Relaxed structures from a DFT study of interstitial H near the interface of amorphous Al2O3 on amorphous InGaZn4O7

They can include metastable forms and reference structures, such as a clean host or a free molecule. Learned potentials proposed many of the starting structures, and made any amorphous part.

A periodic cell (Al52Ga11HIn11O155Zn44, charge +1), relaxed in HSE06:
274
Lattice="11 0 0 0 11 0 0 0 25.5228" pbc="T T T"
Al 3.621 1.349 0.031
Zn 3.575 4.394 0.04
Zn 0.559 1.349 0.18
O 5.525 3.897 0.158
O 8.559 7.76 0.161
Al 10.688 4.593 0.335
Zn 2.237 6.978 0.363
Zn 10.514 7.91 0.422
Zn 5.091 8.638 0.365
Ga 6.642 0.496 0.496
O 6.996 9.727 0.566
In 7.572 5.825 0.657
O 3.202 8.845 0.765
Zn 8.62 2.296 1.402
O 3 5.615 1.421
O 6.015 7.202 1.41
O 3.966 1.866 1.687
O 10.437 1.561 1.819
O 6.873 1.361 2.099
O 7.78 3.981 2.053
O 10.872 4.484 2.118
O 0.877 7.604 2.09
In 7.749 8.45 2.103
In 5.732 3.199 2.253
Zn 4.468 6.525 2.37
O 8.664 6.588 2.545
Zn 1.371 5.701 2.571
Zn 2.377 8.9 2.604
Zn 10.705 10.901 2.775
O 9.543 9.355 2.943
Ga 3.067 0.968 3.04
O 1.683 10.689 3.037
Zn 0.341 2.797 3.153
O 4.888 4.878 3.297
Zn 10.5 7.694 3.53
In 8.95 4.825 3.628
O 3.804 7.915 3.616
O 6.966 9.579 3.631
O 4.404 0.015 3.841
Zn 6.315 0.642 3.848
O 2.186 2.447 3.797
O 5.545 2.544 4.355
O 1.971 5.459 4.445
Zn 5.297 8.942 4.432
In 3.462 3.858 4.615
Ga 8.649 10 4.59
O 10.221 3.401 4.687
O 10.283 0.157 4.775
Zn 5.774 5.716 4.825
O 0.943 8.392 4.86
O 9.973 6.315 5.019
Zn 2.623 7.308 5.074
Zn 1.059 10.346 5.105
O 7.677 0.417 5.349
O 7.594 5.012 5.276
O 6.364 7.366 5.553
Zn 4.257 0.467 5.726
In 0.398 4.833 5.734
O 8.936 8.631 5.794
Zn 9.42 1.531 5.93
Ga 8.141 6.857 5.9
O 4.648 4.642 6.077
O 2.399 0.212 6.211
In 6.452 3.221 6.174
O 5.084 9.735 6.196
In 10.768 7.952 6.581
O 1.799 3.577 6.693
O 3.254 7.712 6.851
Zn 6.633 10.799 6.899
O 5.373 1.456 7.018
Zn 1.504 1.659 7.018
O 8.19 2.45 7.14
Zn 5.319 8.111 7.208
O 0.567 6.161 7.42
Zn 2.773 9.578 7.443
O 10.701 1.452 7.611
O 0.771 9.401 7.583
O 8.729 6.889 7.73
Zn 4.688 5.118 7.961
O 6.258 4.039 8.188
Zn 2.32 6.798 8.247
Zn 9.697 2.849 8.54
Ga 1.971 3.832 8.538
O 5.609 6.755 8.531
O 6.78 9.669 8.453
Zn 4.231 1.183 8.565
Zn 0.048 10.813 8.653
Zn 6.99 2.355 8.79
Zn 7.32 5.622 8.813
O 2.57 2.128 8.936
Zn 10.257 5.72 8.945
O 3.84 10.303 8.924
O 3.128 5.112 9.129
In 8.329 8.508 9.107
O 8.8 4.463 9.345
O 0.407 4.012 9.446
O 9.515 10.101 9.713
O 5.673 1.409 9.932
O 2.412 7.705 9.897
O 8.561 2.032 10.076
Zn 5.718 10.255 10.078
O 10.48 7.1 10.288
O 1.176 10.954 10.276
O 7.55 7.099 10.412
Zn 5.542 7.285 10.383
In 2.855 9.618 10.68
Ga 8.578 0.359 10.814
In 2.145 1.687 10.99
Ga 8.433 3.67 11.095
Ga 1.112 7.254 11.072
Zn 3.497 5.111 11.197
O 4.773 8.858 11.229
Ga 5.417 2.458 11.398
O 6.618 3.879 11.365
Zn 0.403 4.393 11.395
Zn 10.8 9.947 11.404
O 7.173 10.41 11.383
O 3.729 3.194 11.603
Zn 8.999 6.953 11.715
O 3.453 0.312 11.863
O 9.597 4.923 11.857
O 4.955 6.154 11.951
O 1.72 5.764 12.082
O 1.226 8.787 12.078
O 9.802 0.408 12.171
O 0.745 2.652 12.186
O 9.41 8.638 12.665
Zn 6.489 5.296 12.753
O 8.474 2.628 12.899
Zn 4.766 7.897 12.937
Zn 7.763 9.598 13.023
O 5.629 1.613 13.138
Ga 10.193 1.949 13.122
Al 4.109 0.537 13.45
O 7.99 6.224 13.629
Zn 0.016 8.575 13.702
Zn 9.635 5.248 13.806
Zn 4.292 3.28 13.986
Al 1.964 6.05 13.984
O 3.119 7.439 14.003
Ga 7.117 2.385 14.102
O 6.343 8.345 14.103
Zn 1.567 2.648 14.162
O 6.173 4.048 14.327
O 2.718 4.439 14.272
O 0.233 6.667 14.258
O 0.189 1.226 14.436
O 3.225 1.681 14.359
O 10.553 3.735 14.411
O 4.217 9.976 14.361
O 7.216 10.661 14.605
O 1.253 9.605 14.854
Al 7.546 7.308 14.975
Al 2.865 8.903 14.978
H 4.178 6.375 15.206
Al 5.802 9.784 15.253
Al 0.358 10.972 15.57
O 7.801 1.895 15.77
O 4.302 5.758 15.948
O 9.001 7.785 15.883
Al 8.127 0.186 15.988
Al 5.965 4.715 16.045
O 1.832 6.004 16.033
O 9.7 10.393 15.952
Al 10.751 3.759 16.126
Al 0.199 6.706 16.078
O 4.598 3.347 16.206
Al 2.883 4.399 16.157
O 6.677 6.385 16.175
O 1.477 3.224 16.276
O 5.332 0.192 16.552
O 10.139 5.408 16.622
O 3.157 8.374 16.629
O 6.365 8.918 16.696
O 7.455 4.175 16.958
Al 9.696 8.947 16.98
O 0.892 0.512 17.074
Al 4.833 1.817 17.104
O 0.31 8.195 17.072
O 9.847 2.872 17.273
Al 7.965 2.527 17.532
Al 3.407 6.514 17.462
Al 1.598 1.969 17.555
Al 8.615 5.343 17.594
O 7.731 0.034 17.73
Al 6.386 7.452 17.772
O 3.282 1.54 17.932
O 3.069 4.749 17.914
Al 1.879 8.674 17.866
Al 6.073 10.261 17.982
O 6.168 2.376 18.189
O 4.981 6.534 18.393
O 7.758 6.582 18.522
O 2.351 7.208 18.659
O 9.464 9.443 18.668
O 1.096 2.947 18.928
O 2.225 10.053 18.852
O 8.772 1.912 19.108
Al 10.195 3.069 19.132
O 9.178 4.584 19.141
O 5.929 8.811 19.053
Al 8.932 0.15 19.25
O 5.098 0.155 19.328
Al 3.339 0.359 19.263
Al 2.51 4.197 19.49
Al 5.739 3.107 19.721
O 6.441 4.709 20.042
O 3.941 3.116 20.088
O 1.128 5.289 20.079
Al 5.173 5.941 20.061
O 0.711 8.432 20.148
Al 9.985 8.533 20.071
Al 8.155 5.641 20.163
O 10.666 0.262 20.256
Al 1.998 6.966 20.364
O 9.274 7.038 20.449
Al 1.174 10.162 20.433
O 3.557 5.581 20.621
Al 5.025 8.651 20.569
O 7.748 10.802 20.557
O 2.439 0.442 20.791
Al 6.107 0.358 20.887
O 10.54 3.017 20.953
O 3.297 8.336 20.979
O 5.897 2.084 21.144
O 5.845 7.162 21.168
Al 0.576 4.349 21.433
Al 10.747 1.417 21.683
O 9.523 9.204 21.655
O 5.283 9.991 21.654
Al 4.242 2.645 21.843
O 2.201 3.757 22.04
O 8.381 5.556 22.02
O 1.831 6.638 22.145
Al 9.021 7.306 22.187
Al 8.399 10.49 22.23
O 0.935 10.101 22.356
O 9.23 1.127 22.523
Al 3.285 5.337 22.508
Al 2.347 0.334 22.585
O 3.959 1.156 22.764
O 4.715 4.091 22.808
Al 2.979 8.071 22.752
O 1.067 1.628 22.942
O 6.827 0.335 22.968
O 10.789 4.814 22.961
O 7.624 7.946 22.994
O 4.213 6.828 23.148
Al 5.973 7.22 23.074
Al 8.957 4.591 23.341
O 10.436 7.497 23.259
O 7.558 3.388 23.392
Al 10.608 9.316 23.368
Al 5.059 10.567 23.381
Al 7.893 1.667 23.539
O 3.248 9.853 23.477
Al 0.816 6.359 23.654
Al 1.651 3.275 23.776
O 8.953 9.951 23.895
Al 6.044 4.225 23.994
O 2.279 5.094 24.082
O 5.747 8.871 24.078
O 6.541 5.885 24.199
O 1.938 7.872 24.214
Al 7.693 8.888 24.548
O 3.021 2.74 24.759
Al 2.116 9.576 24.999
O 5.047 0.412 25.072
O 0.398 3.175 25.098
O 9.077 4.747 25.12
O 0.295 9.54 25.074
O 8.006 1.474 25.259
O 0.343 6.16 25.417
O 2.175 0.324 25.496

A periodic cell (Al52Ga11HIn11O155Zn44, charge -1), relaxed in HSE06:
274
Lattice="11 0 0 0 11 0 0 0 25.5228" pbc="T T T"
Al 3.618 1.35 0.026
Zn 3.565 4.4 0.041
Zn 0.557 1.344 0.198
O 5.517 3.896 0.168
O 8.554 7.754 0.161
Al 10.691 4.587 0.332
Zn 2.221 6.994 0.378
Zn 10.509 7.909 0.433
Zn 5.083 8.629 0.361
Ga 6.641 0.498 0.5
O 7.001 9.73 0.557
In 7.568 5.818 0.668
O 3.198 8.85 0.76
Zn 8.608 2.297 1.424
O 2.986 5.621 1.418
O 5.997 7.198 1.413
O 3.948 1.865 1.683
O 10.424 1.561 1.822
O 6.856 1.368 2.099
O 7.759 3.983 2.065
O 10.866 4.481 2.114
O 0.861 7.608 2.086
In 7.737 8.45 2.096
In 5.7 3.202 2.274
Zn 4.447 6.529 2.386
O 8.638 6.584 2.539
Zn 1.356 5.707 2.575
Zn 2.356 8.923 2.606
Zn 10.734 10.893 2.795
O 9.526 9.367 2.906
O 1.679 10.706 2.947
Ga 3.04 0.971 3.046
Zn 0.32 2.795 3.157
O 4.836 4.874 3.31
Zn 10.472 7.708 3.541
In 8.923 4.831 3.646
O 3.776 7.931 3.611
O 6.936 9.597 3.599
O 4.386 0.034 3.845
O 2.168 2.464 3.785
Zn 6.283 0.664 3.858
O 5.557 2.556 4.361
O 1.948 5.485 4.443
Zn 5.277 8.954 4.431
Ga 8.611 10.021 4.55
O 10.186 3.388 4.685
In 3.399 3.87 4.678
O 10.243 0.161 4.758
Zn 5.732 5.709 4.828
O 0.876 8.366 4.865
O 9.959 6.284 5.002
Zn 2.579 7.347 5.073
O 7.658 0.435 5.332
O 7.565 5.04 5.284
Zn 0.9 10.281 5.327
O 6.297 7.377 5.531
Zn 4.231 0.47 5.743
In 0.374 4.835 5.734
O 8.9 8.607 5.684
Zn 9.383 1.559 5.912
Ga 8.066 6.88 5.895
O 4.643 4.64 6.095
O 2.376 0.207 6.165
In 6.426 3.221 6.206
O 5.117 9.771 6.181
O 1.816 3.606 6.628
In 10.67 7.9 6.606
O 3.217 7.787 6.837
Zn 6.627 10.869 6.92
O 5.332 1.484 7.024
Zn 1.505 1.673 6.979
O 8.142 2.427 7.161
Zn 5.288 8.178 7.228
O 0.543 6.16 7.42
O 0.665 9.503 7.403
O 10.676 1.48 7.543
Zn 2.723 9.625 7.476
O 8.735 6.977 7.695
Zn 4.717 5.164 7.981
O 6.282 4.087 8.197
Zn 2.321 6.799 8.215
Zn 9.692 2.853 8.52
Ga 2.029 3.813 8.519
O 5.635 6.814 8.516
O 6.757 9.73 8.464
Zn 4.246 1.224 8.631
Zn 0.006 10.853 8.616
O 2.486 2.041 8.742
Zn 6.972 2.417 8.881
Zn 7.35 5.646 8.865
O 3.82 10.326 8.919
O 3.115 5.167 9.032
Zn 10.322 5.694 9.004
In 8.286 8.559 9.135
O 8.843 4.471 9.319
O 0.461 3.987 9.44
O 9.516 10.125 9.688
O 2.358 7.776 9.829
O 5.678 1.442 10.002
O 8.601 2.039 10.071
Zn 5.718 10.326 10.135
O 1.147 10.925 10.213
O 10.501 7.101 10.305
O 7.572 7.098 10.391
Zn 5.55 7.321 10.383
In 2.866 9.625 10.699
Ga 8.598 0.379 10.837
In 2.075 1.661 10.892
O 3.57 3.138 10.996
Ga 8.467 3.665 11.114
Ga 1.147 7.253 11.076
O 4.789 8.893 11.241
O 6.662 3.914 11.284
Zn 3.528 5.053 11.296
Zn 0.462 4.39 11.407
Zn 10.782 9.914 11.387
O 7.246 10.329 11.357
Ga 5.311 2.594 11.461
Zn 8.999 6.944 11.733
O 3.414 0.332 11.846
O 9.642 4.912 11.848
O 4.977 6.202 11.901
O 1.759 5.769 12.072
O 1.233 8.803 12.058
O 9.839 0.406 12.171
O 0.74 2.638 12.174
H 4.769 3.958 12.697
O 9.449 8.644 12.657
Zn 6.415 5.216 12.812
O 8.481 2.591 12.874
Zn 4.759 7.868 12.971
Zn 7.787 9.579 13.044
O 5.686 1.548 13.112
Ga 10.21 1.958 13.131
Al 4.139 0.55 13.412
O 8.01 6.258 13.58
Zn 0.06 8.564 13.706
Zn 9.632 5.252 13.806
O 3.041 7.538 13.904
Ga 7.138 2.386 14.119
Zn 4.336 3.305 14.1
Al 2.028 6.085 14.051
O 6.359 8.328 14.117
Zn 1.594 2.675 14.151
O 3.235 1.685 14.305
O 2.648 4.435 14.299
O 0.262 6.659 14.279
O 4.248 9.996 14.34
O 10.513 3.728 14.421
O 0.211 1.254 14.451
O 6.439 4.079 14.467
O 7.253 10.62 14.636
O 1.261 9.631 14.862
Al 7.588 7.304 14.967
Al 2.884 8.935 14.954
Al 5.81 9.76 15.255
Al 0.39 0.003 15.582
O 7.826 1.872 15.8
O 9.042 7.841 15.853
Al 8.148 0.171 16.011
O 4.386 5.668 16.024
O 9.741 10.427 15.994
O 4.61 3.237 16.143
Al 10.765 3.771 16.127
Al 5.956 4.768 16.084
O 1.888 6.058 16.068
Al 0.236 6.703 16.095
Al 2.976 4.429 16.164
O 1.493 3.266 16.299
O 6.86 6.373 16.253
O 5.344 0.158 16.562
O 10.134 5.426 16.624
O 3.207 8.441 16.603
O 6.348 8.892 16.712
Al 9.745 8.959 16.981
O 0.928 0.544 17.084
Al 4.846 1.776 17.098
O 7.409 4.16 17.076
O 0.345 8.192 17.092
O 9.862 2.883 17.277
Al 3.505 6.485 17.393
Al 7.972 2.529 17.538
Al 1.627 2.008 17.555
Al 8.575 5.373 17.575
Al 6.432 7.449 17.797
Al 1.944 8.656 17.835
O 7.744 10.986 17.75
O 3.299 1.535 17.95
O 3.096 4.711 17.952
Al 6.082 10.232 17.979
O 6.164 2.316 18.212
O 5.025 6.564 18.437
O 7.79 6.601 18.594
O 2.436 7.201 18.634
O 9.499 9.425 18.684
O 2.22 10.034 18.854
O 1.106 2.934 18.96
O 8.792 1.892 19.102
Al 10.202 3.074 19.119
O 9.197 4.588 19.134
O 6.005 8.815 19.092
Al 8.943 0.13 19.246
O 5.087 0.113 19.331
Al 3.333 0.34 19.255
Al 2.52 4.182 19.502
Al 5.744 3.091 19.717
O 3.952 3.099 20.12
O 6.452 4.685 20.063
O 1.145 5.296 20.075
Al 5.195 5.928 20.072
Al 10.018 8.503 20.078
Al 8.185 5.629 20.167
O 0.742 8.41 20.171
O 10.681 0.251 20.273
Al 2.039 6.958 20.336
Al 1.187 10.146 20.432
O 9.345 6.997 20.483
O 3.579 5.572 20.642
Al 5.057 8.636 20.571
O 7.765 10.803 20.568
O 2.455 0.417 20.798
Al 6.11 0.334 20.852
O 10.529 3.027 20.957
O 3.33 8.327 20.982
O 5.917 2.057 21.143
O 5.861 7.146 21.192
Al 0.569 4.364 21.423
Al 10.751 1.425 21.675
O 9.529 9.191 21.655
O 5.313 9.979 21.663
Al 4.28 2.622 21.85
O 2.184 3.768 22.041
O 8.368 5.553 22.035
O 1.845 6.638 22.139
Al 9.033 7.298 22.199
Al 8.412 10.487 22.235
O 0.95 10.084 22.372
O 9.242 1.127 22.534
Al 3.285 5.328 22.505
Al 2.354 0.323 22.59
Al 2.991 8.058 22.747
O 3.969 1.144 22.773
O 4.72 4.072 22.821
O 1.075 1.625 22.928
O 6.845 0.318 23.004
O 10.783 4.82 22.96
O 7.634 7.939 23.003
Al 5.981 7.209 23.079
O 4.22 6.814 23.163
Al 8.956 4.587 23.346
O 10.443 7.493 23.274
O 7.559 3.378 23.403
Al 10.62 9.307 23.372
Al 5.074 10.56 23.382
O 3.267 9.838 23.474
Al 7.903 1.658 23.552
Al 0.828 6.357 23.652
Al 1.651 3.269 23.766
O 8.968 9.943 23.898
Al 6.044 4.217 24.006
O 2.278 5.09 24.083
O 5.754 8.858 24.083
O 6.546 5.876 24.211
O 1.944 7.866 24.212
Al 7.697 8.889 24.548
O 3.023 2.744 24.754
Al 2.12 9.572 24.987
O 5.046 0.409 25.077
O 0.399 3.168 25.092
O 9.076 4.739 25.125
O 0.301 9.53 25.079
O 8.014 1.474 25.273
O 2.171 0.33 25.444
O 0.342 6.155 25.416

A periodic cell (Al52Ga11HIn11O155Zn44, charge -1), relaxed in HSE06:
274
Lattice="11 0 0 0 11 0 0 0 25.5228" pbc="T T T"
Al 3.627 1.358 0.016
Zn 3.573 4.412 0.044
Zn 0.568 1.352 0.194
O 5.534 3.913 0.173
O 8.568 7.758 0.157
Al 10.69 4.599 0.342
Zn 5.081 8.635 0.347
Zn 2.22 6.995 0.391
Ga 6.65 0.494 0.499
Zn 10.514 7.919 0.461
O 7.015 9.73 0.553
In 7.563 5.815 0.667
O 3.199 8.852 0.773
Zn 8.636 2.271 1.439
O 2.99 5.619 1.431
O 5.988 7.205 1.387
O 3.969 1.862 1.679
O 10.452 1.548 1.832
O 6.86 1.346 2.112
O 7.795 3.935 2.089
O 10.873 4.482 2.129
O 0.872 7.601 2.119
In 7.744 8.435 2.086
In 5.734 3.19 2.261
Zn 4.459 6.531 2.373
O 8.572 6.545 2.518
Zn 1.369 5.705 2.606
Zn 2.375 8.913 2.633
Zn 10.766 10.873 2.801
O 9.543 9.355 2.89
O 1.704 10.704 2.949
Ga 3.059 0.971 3.041
Zn 0.357 2.784 3.155
O 4.907 4.883 3.292
In 8.981 4.823 3.634
Zn 10.52 7.74 3.608
O 3.796 7.91 3.628
O 6.935 9.562 3.594
Zn 6.281 0.623 3.848
O 2.201 2.466 3.79
O 4.385 0.031 3.87
O 5.503 2.547 4.38
Zn 5.282 8.94 4.449
O 2.018 5.444 4.456
Ga 8.623 9.99 4.534
In 3.494 3.848 4.639
O 10.239 3.344 4.71
O 10.263 0.137 4.763
Zn 5.79 5.745 4.799
O 10.049 6.227 4.949
O 0.939 8.385 4.902
Zn 2.612 7.319 5.105
O 7.654 0.391 5.312
O 7.607 5.034 5.277
Zn 0.924 10.304 5.399
O 6.347 7.377 5.583
O 8.973 8.54 5.594
In 0.449 4.797 5.75
Zn 4.239 0.493 5.764
Zn 9.429 1.582 5.831
Ga 8.117 6.844 5.919
O 4.708 4.657 6.082
In 6.439 3.248 6.183
O 5.074 9.767 6.187
O 2.397 0.258 6.265
In 10.716 7.882 6.644
O 1.881 3.586 6.737
O 3.271 7.744 6.866
Zn 6.631 10.81 6.889
O 8.138 2.398 7.049
O 5.355 1.469 7.108
Zn 1.522 1.694 7.128
Zn 5.351 8.176 7.26
O 0.649 6.146 7.386
O 0.7 9.511 7.409
Zn 2.757 9.575 7.478
O 10.677 1.459 7.581
O 8.909 6.977 7.653
Zn 4.819 5.219 7.938
O 6.283 4.002 8.254
Zn 2.386 6.755 8.256
O 6.735 9.608 8.398
Zn 9.547 2.723 8.473
Ga 2.091 3.891 8.596
O 5.678 6.822 8.568
Zn 10.959 10.801 8.631
Zn 4.157 1.187 8.675
Zn 6.864 2.22 8.737
O 2.496 2.129 9.022
Zn 10.345 5.696 8.989
O 3.769 10.299 8.972
O 3.303 5.145 9.129
In 8.229 8.377 9.122
Zn 7.27 5.281 9.342
O 8.989 4.332 9.351
O 0.663 4.313 9.572
O 9.454 9.994 9.613
O 2.327 7.751 9.843
O 5.618 1.345 10.003
O 8.383 1.849 9.954
Zn 5.601 10.188 10.064
O 10.449 7.182 10.234
O 1.005 10.908 10.288
O 7.549 6.933 10.438
Zn 5.514 7.31 10.418
Ga 8.435 0.197 10.678
In 2.762 9.622 10.762
In 1.799 1.661 11.031
Ga 1.087 7.201 11.053
Ga 8.798 3.475 11.158
O 6.919 3.902 11.248
Zn 3.55 5.175 11.237
O 7.153 10.063 11.225
O 4.668 8.837 11.267
Ga 5.633 2.524 11.406
O 10.55 2.546 11.443
Zn 10.609 9.757 11.35
Zn 0.493 4.317 11.535
O 4.094 3.404 11.747
Zn 9.027 6.888 11.742
O 3.277 0.372 11.859
O 9.674 5.019 11.9
O 5.068 6.168 11.974
O 1.156 8.767 12.032
O 1.775 5.792 12.107
O 9.44 0.11 12.236
H 1.797 3.01 12.197
Zn 6.608 5.241 12.73
O 9.416 8.531 12.696
Ga 9.999 1.696 12.991
Zn 4.783 7.844 13.01
Zn 7.843 9.653 13.018
O 5.692 1.536 13.089
O 8.416 2.606 13.051
Al 4.079 0.617 13.392
O 8.026 6.196 13.712
Zn 0.053 8.552 13.708
Zn 4.256 3.41 13.767
Zn 9.697 5.25 13.843
O 3.049 7.585 13.911
O 0.282 1.197 14.134
Al 2.05 6.128 14.064
O 6.345 8.342 14.133
Ga 7.03 2.372 14.198
Zn 1.557 2.746 14.244
O 3.241 1.788 14.307
O 6.155 4.053 14.313
O 2.745 4.511 14.304
O 0.292 6.697 14.317
O 4.228 10.067 14.33
O 10.749 3.817 14.44
O 7.244 10.64 14.627
O 1.252 9.66 14.805
Al 2.881 8.99 14.943
Al 7.576 7.342 14.989
Al 5.788 9.788 15.236
Al 0.396 0.066 15.443
O 7.772 1.879 15.842
O 8.982 7.954 15.881
Al 8.121 0.181 16.019
Al 5.906 4.77 16.035
O 4.401 5.742 16.038
O 9.757 10.523 15.954
O 1.912 6.082 16.097
Al 0.279 6.745 16.121
O 4.64 3.296 16.214
Al 10.831 3.883 16.162
Al 3.074 4.433 16.166
O 1.555 3.321 16.307
O 6.891 6.376 16.286
O 5.363 0.208 16.56
O 10.118 5.508 16.628
O 3.189 8.512 16.597
O 6.252 8.901 16.707
O 0.983 0.637 16.907
O 7.408 4.17 16.958
Al 9.763 9.049 16.961
Al 4.876 1.821 17.122
O 0.349 8.256 17.071
O 9.893 2.934 17.233
Al 3.48 6.515 17.399
Al 1.665 2.044 17.534
Al 7.996 2.592 17.532
Al 8.492 5.45 17.499
O 7.749 10.928 17.749
Al 6.402 7.483 17.809
Al 1.939 8.715 17.826
O 3.318 1.565 17.965
O 3.113 4.748 17.967
Al 6.063 10.244 17.968
O 6.208 2.342 18.244
O 4.994 6.619 18.461
O 7.753 6.627 18.613
O 2.414 7.253 18.63
O 9.552 9.465 18.683
O 2.166 10.108 18.84
O 1.111 2.95 18.943
O 8.835 1.89 19.044
Al 10.211 3.107 19.086
O 9.137 4.584 19.067
O 6.022 8.848 19.107
Al 8.946 0.138 19.238
O 5.079 0.132 19.326
Al 3.326 0.37 19.266
Al 2.531 4.207 19.507
Al 5.743 3.111 19.735
O 3.949 3.11 20.133
O 6.442 4.705 20.065
O 1.145 5.317 20.07
Al 8.187 5.639 20.142
Al 5.19 5.951 20.075
Al 10.03 8.512 20.069
O 0.751 8.436 20.195
O 10.688 0.281 20.291
Al 2.038 6.987 20.336
Al 1.179 10.175 20.45
O 9.369 6.996 20.464
O 3.576 5.587 20.646
Al 5.063 8.652 20.575
O 7.773 10.841 20.568
Al 6.111 0.348 20.836
O 2.467 0.422 20.82
O 10.522 3.064 20.936
O 3.335 8.344 20.983
O 5.912 2.066 21.157
O 5.861 7.164 21.199
Al 0.569 4.39 21.422
O 9.52 9.197 21.641
Al 10.746 1.466 21.672
O 5.319 10.002 21.661
Al 4.277 2.63 21.862
O 2.18 3.789 22.045
O 8.379 5.561 22.017
O 1.847 6.651 22.142
Al 9.041 7.31 22.182
Al 8.423 10.508 22.231
O 0.951 10.097 22.394
O 9.246 1.153 22.539
Al 3.285 5.343 22.508
Al 2.351 0.336 22.61
O 3.965 1.16 22.799
O 4.716 4.082 22.829
Al 2.996 8.07 22.751
O 1.071 1.65 22.929
O 6.857 0.326 23.018
O 10.787 4.831 22.967
O 7.646 7.939 23.004
Al 5.988 7.22 23.078
O 4.224 6.824 23.168
Al 8.954 4.606 23.345
O 10.447 7.503 23.267
O 7.561 3.39 23.406
Al 10.627 9.313 23.385
Al 5.084 10.57 23.382
O 3.275 9.843 23.48
Al 7.907 1.67 23.561
Al 0.83 6.372 23.659
Al 1.647 3.291 23.772
O 8.98 9.954 23.893
Al 6.048 4.226 24.003
O 2.28 5.105 24.09
O 5.763 8.869 24.076
O 6.555 5.882 24.203
O 1.95 7.872 24.22
Al 7.712 8.893 24.543
O 3.02 2.76 24.766
Al 2.126 9.574 24.994
O 5.055 0.412 25.081
O 0.4 3.181 25.105
O 9.078 4.749 25.127
O 0.306 9.531 25.098
O 8.019 1.483 25.284
O 2.179 0.339 25.429
O 0.344 6.167 25.427
